Relaxed surfaces of TiVP4 (Cm)

Miller indices refer to the conventional cell with roughly a = 8.6 Å, b = 3.2 Å, c = 7.2 Å, beta = 119.1°. A slab's termination, or an adsorbate's site, needn't be the most stable one. Unless it was free, the lattice is the bulk crystal's, which may come from another functional.

A (10-1) slab (20 P, 5 Ti and 5 V atoms), relaxed in r2SCAN with the first 14 atoms held:
30
Lattice="3.1217 0 0 0 8.1703 0 0 0 30.9742" pbc="T T F"
Ti 0 6.567 11.75
V 0 3.745 12.345
P 1.561 1.934 12.771
P 1.561 5.41 13.415
P 0 7.37 14.156
P 0 2.901 14.637
Ti 1.561 0.975 15.153
V 1.561 6.323 15.748
P 0 4.513 16.174
P 0 7.988 16.818
P 1.561 1.779 17.559
P 1.561 5.48 18.04
Ti 0 3.553 18.556
V 0 0.731 19.151
P 0 2.192 7.496
P 0 5.843 7.892
Ti 1.561 3.999 8.343
V 1.561 1.13 8.982
P 0 7.458 9.319
P 0 2.77 9.982
P 1.561 4.79 10.758
P 1.561 0.333 11.264
P 1.561 7.079 19.562
P 1.561 2.379 20.193
P 0 4.433 21.002
P 0 8.145 21.502
Ti 1.561 6.239 21.951
V 1.561 3.305 22.481
P 0 1.565 22.975
P 0 4.916 23.388

A (001) slab (16 P, 4 Ti and 4 V atoms), relaxed in r2SCAN with the first 8 atoms held:
24
Lattice="3.1217 0 0 0 8.5391 0 0 0 27.7244" pbc="T T F"
V 1.561 3.656 11.806
V 0 7.925 11.806
P 0 2.903 13.506
P 1.561 7.172 13.506
P 0 0.704 13.862
P 1.561 4.974 13.862
Ti 0 4.222 15.709
Ti 1.561 8.491 15.709
P 0 6.787 8.17
Ti 1.561 5.037 9.303
Ti 0 0.601 9.363
P 0 3.101 9.85
P 1.561 7.372 9.902
P 1.561 1.227 11.228
P 0 5.481 11.256
P 1.561 2.386 16.413
P 0 6.647 16.612
P 0 0.56 17.542
P 1.561 4.79 17.762
V 0 2.862 18.245
V 1.561 7.45 18.331
P 1.561 1.399 19.325
P 0 6.878 20.219
P 1.561 8.322 20.837
